Tetragonal BaTa2P2 from first principles

This crystal was modelled from BaV2P2 (I4/mmm; itself a constructed crystal) by replacing V by Ta.

How was it computed?
r2SCAN: meta-GGA DFT, gave the structure
HSE06: hybrid DFT, relaxed for itself

Computing times, on virtual CPUs of a shared AMD EPYC server
Method | k-points | One run
r2SCAN | 10×10×10 | 41 s on 1 CPU
r2SCAN+SOC | 10×10×10 | 89 s on 1 CPU
HSE06 | 8×8×8 | 37 s on 6 CPUs
One run is the wall time to compute the 5-atom cell from scratch, at fixed geometry with those k-points, plus any analysis of its bands, orbitals and charges, which differs between methods.

The formation energy's elemental references include orthorhombic P. The plasma energy is the unscreened one, from the bands' slopes on the Fermi surface, which was sampled on a fine grid of its own, and not on the k-mesh. It is not the plasmon's energy, which is shifted by transitions between bands. Among metals that have been measured, Drude fits to optical data mostly come within 10% of such values for simple and noble metals. They are up to about 40% lower for transition metals and their compounds, and lower still for strongly correlated ones. The mean over directions is a root mean square, and can be far from the value in any one direction: here the values in the basal plane and along c differ by a factor of up to 1.7. Spin-orbit coupling can matter with Ta: in tests on metals with 5d elements, it lowered the plasma energy by 5% typically and 17% at most. The resistivity is only the part that phonons cause in a perfect, ordered crystal, by the Boltzmann equation with harmonic phonons and no thermal expansion. In tests, half of 74 compounds measured 1.1 to 2 times r2SCAN's value, or 1.2 to 2.1 times PBEsol's, in part from their defects. A quarter measured more, carbides often several times as much, and a few about a third less than was computed. Spin-orbit coupling is left out, and can matter with Ta: in tests with Ta, W, Re, Ir and Pt, leaving it out put the resistivity 4 to 36% low. The mean over directions is the inverse of the mean conductivity, and is near a polycrystal's value. HSE06 tends to make a metal's bands too wide and its moments too large, so a GGA is often nearer to measurement.

Where are the atoms?
The crystal is tetragonal (I4/mmm). Its primitive cell in extended XYZ format, in Å:
5
Lattice="-3.9916 0 0 0 3.9916 0 1.9958 -1.9958 -6.9304" pbc="T T T"
P -1.996 1.996 -1.863
P 0 0 -5.067
Ta -1.996 0 -3.465
Ta 0 1.996 -3.465
Ba 0 0 0

What does the calculation predict?
Property | r2SCAN | HSE06
Formation energy (eV/atom) | −0.907 | −0.890
Volume per atom (Å³) | 22.08 | 21.87
Resistivity from phonons at 300 K (mean over directions), in μΩ cm | 24.2 | n/a
Drude plasma energy (mean over directions), in eV | 4.02 | n/a

It has no band gap in r2SCAN, and the states at the Fermi level are mainly Ta d. It has none in HSE06 either.

What is known of its stability?
At 0 K, r2SCAN finds no imaginary vibration in a supercell of 320 atoms.